Relaxed crystal structures

KVWBr6 (P3), relaxed in r2SCAN+U+rVV10:
{"group": "P3", "cell": {"a": 7.284, "c": 6.33}, "sites": [["K", "1b", "1/3", "2/3", 0.74], ["V", "1a", 0, 0, 0.089], ["W", "1a", 0, 0, 0.5822], ["Br", "3d", 0.2411, 0.9193, 0.3379], ["Br", "3d", 0.7771, 0.0998, 0.834]]}

RbVWBr6 (P3), relaxed in r2SCAN+U+rVV10:
{"group": "P3", "cell": {"a": 7.391, "c": 6.305}, "sites": [["Rb", "1b", "1/3", "2/3", 0.74], ["V", "1a", 0, 0, 0.0125], ["W", "1a", 0, 0, 0.5061], ["Br", "3d", 0.2006, 0.8734, 0.2618], ["Br", "3d", 0.8127, 0.1373, 0.7571]]}

RbVWBr6 (P21/m), relaxed in r2SCAN+U+rVV10:
{"group": "P2_1/m", "cell": {"a": 11.957, "b": 7.468, "c": 6.375, "beta": 97.54}, "sites": [["Rb", "2e", 0.0996, 0.25, 0.784], ["V", "2e", 0.7324, 0.25, 0.8749], ["W", "2e", 0.7332, 0.25, 0.3779], ["Br", "2e", 0.9129, 0.25, 0.171], ["Br", "2e", 0.5603, 0.25, 0.5793], ["Br", "4f", 0.6515, 0.0067, 0.1095], ["Br", "4f", 0.8274, 0.0085, 0.6474]]}
